Relaxed structures from a DFT study of the aqueous cleavage of the Ge-H bond of Ge(GeH3)(OH)2-H (a cluster model of germanium) by HF2⁻; 3 further explicit waters

They can include metastable forms and fragments. Learned potentials proposed many of the starting structures.

The reactants' complex (2 F, 2 Ge, 13 H and 5 O atoms, charge -1, singlet), relaxed in B3LYP-D4 in a continuum of water:
22
pbc="F F F"
O 0.288 -1.412 1.044
Ge 1.254 0.126 1.146
O 1.073 0.975 -0.454
Ge 0.313 1.656 2.786
H 2.7 -0.383 1.278
F -0.721 -0.188 -3.519
F 1.402 -0.497 -2.677
O -2.341 -0.693 0.659
O -1.572 1.133 -1.222
O 1.165 -2.785 -1.217
H -0.679 -1.211 0.958
H 1.316 0.413 -1.231
H 1.179 2.925 2.87
H 0.27 0.965 4.159
H -1.114 2.028 2.345
H 0.269 -0.335 -3.147
H -2.146 -0.009 -0.034
H -2.669 -0.19 1.42
H -0.642 1.194 -0.892
H -1.462 0.676 -2.082
H 0.825 -2.381 -0.387
H 1.293 -2.008 -1.804

The products' complex (2 F, 2 Ge, 13 H and 5 O atoms, charge -1, singlet), relaxed in B3LYP-D4 in a continuum of water:
22
pbc="F F F"
O 1.348 0.798 0.281
Ge -0.31 1.23 0.771
O -0.885 0.198 2.097
Ge -0.685 3.613 1.082
H 0.513 2.848 -2.736
F -1.307 0.656 -0.645
F -0.44 -2.288 1.701
O -1.462 -2.174 -0.707
O 0.906 -2.661 -2
O 1.849 -1.843 0.525
H 1.548 -0.178 0.369
H -0.705 -0.787 1.956
H -0.011 4.337 -0.089
H -2.203 3.835 1.086
H -0.056 4.003 2.425
H 1.019 -2.074 1.026
H -1.12 -2.276 0.224
H -1.537 -1.208 -0.813
H 0.001 -2.545 -1.609
H 0.976 -3.607 -2.197
H 1.671 -2.178 -0.382
H 0.888 2.3 -2.365

An intermediate (2 F, 2 Ge, 13 H and 5 O atoms, charge -1, singlet), relaxed in B3LYP-D4 in a continuum of water:
22
pbc="F F F"
O -1.58 0.341 -1.178
Ge 0.175 0.891 -1.075
O 0.655 -0.989 -1.589
Ge 1.544 0.783 0.941
H 0.654 1.532 -2.39
F -0.569 2.637 -0.444
F 2.932 -1.44 -2.182
O -2.069 -0.9 1.231
O 0.175 -2.543 0.651
O -1.976 1.976 1.832
H -2.143 1.128 -1.098
H 0.097 -1.308 -2.316
H 0.692 0.455 2.178
H 2.643 -0.288 0.796
H 2.214 2.155 1.154
H 1.945 -1.236 -1.926
H -2 -0.504 0.33
H -1.29 -1.498 1.247
H 0.965 -2.439 1.202
H 0.373 -2.024 -0.168
H -1.479 2.273 1.038
H -1.957 1 1.767
